Relaxed structures from a DFT study of a 5-layer stack of GaS in AbbA CaaC AbbA CaaC AbbA stacking; sites lettered from the bottom, anions in capitals

They can include metastable forms, forms that only their symmetry keeps from distorting, and reference structures, such as a clean host or a free molecule. Many lattices were held, and may come from another functional.

A free-standing sheet (10 Ga and 10 S atoms), relaxed in r2SCAN+rVV10:
20
Lattice="3.0972 -1.7882 0 3.0972 1.7882 0 0 0 50" pbc="T T F"
S 0 0 7.158
Ga 2.065 0 8.235
Ga 2.065 0 10.673
S 0 0 11.748
S 4.13 0 14.938
Ga 0 0 16.014
Ga 0 0 18.451
S 4.13 0 19.526
S 0 0 22.706
Ga 2.065 0 23.781
Ga 2.065 0 26.219
S 0 0 27.294
S 4.13 0 30.474
Ga 0 0 31.549
Ga 0 0 33.986
S 4.13 0 35.062
S 0 0 38.252
Ga 2.065 0 39.327
Ga 2.065 0 41.765
S 0 0 42.842

A free-standing sheet (10 Ga and 10 S atoms), relaxed in rev-vdW-DF2:
20
Lattice="3.1181 -1.8002 0 3.1181 1.8002 0 0 0 50" pbc="T T F"
S 0 0 7.136
Ga 2.079 0 8.23
Ga 2.079 0 10.684
S 0 0 11.777
S 4.157 0 14.906
Ga 0 0 15.999
Ga 0 0 18.453
S 4.157 0 19.547
S 0 0 22.68
Ga 2.079 0 23.773
Ga 2.079 0 26.227
S 0 0 27.32
S 4.157 0 30.453
Ga 0 0 31.547
Ga 0 0 34.001
S 4.157 0 35.094
S 0 0 38.223
Ga 2.079 0 39.316
Ga 2.079 0 41.77
S 0 0 42.864

A free-standing sheet (10 Ga and 10 S atoms), relaxed in optB86b-vdW:
20
Lattice="3.1107 -1.796 0 3.1107 1.796 0 0 0 51" pbc="T T F"
S 0 0 7.64
Ga 2.074 0 8.736
Ga 2.074 0 11.185
S 0 0 12.281
S 4.148 0 15.409
Ga 0 0 16.506
Ga 0 0 18.955
S 4.148 0 20.051
S 0 0 23.179
Ga 2.074 0 24.275
Ga 2.074 0 26.725
S 0 0 27.821
S 4.148 0 30.949
Ga 0 0 32.045
Ga 0 0 34.494
S 4.148 0 35.591
S 0 0 38.719
Ga 2.074 0 39.815
Ga 2.074 0 42.264
S 0 0 43.36

A free-standing sheet (10 Ga and 10 S atoms), relaxed in LDA:
20
Lattice="3.059 -1.7661 0 3.059 1.7661 0 0 0 50" pbc="T T F"
S 0 0 7.517
Ga 2.039 0 8.6
Ga 2.039 0 11.01
S 0 0 12.093
S 4.079 0 15.117
Ga 0 0 16.2
Ga 0 0 18.61
S 4.079 0 19.694
S 0 0 22.711
Ga 2.039 0 23.795
Ga 2.039 0 26.205
S 0 0 27.289
S 4.079 0 30.306
Ga 0 0 31.39
Ga 0 0 33.8
S 4.079 0 34.883
S 0 0 37.907
Ga 2.039 0 38.99
Ga 2.039 0 41.4
S 0 0 42.483
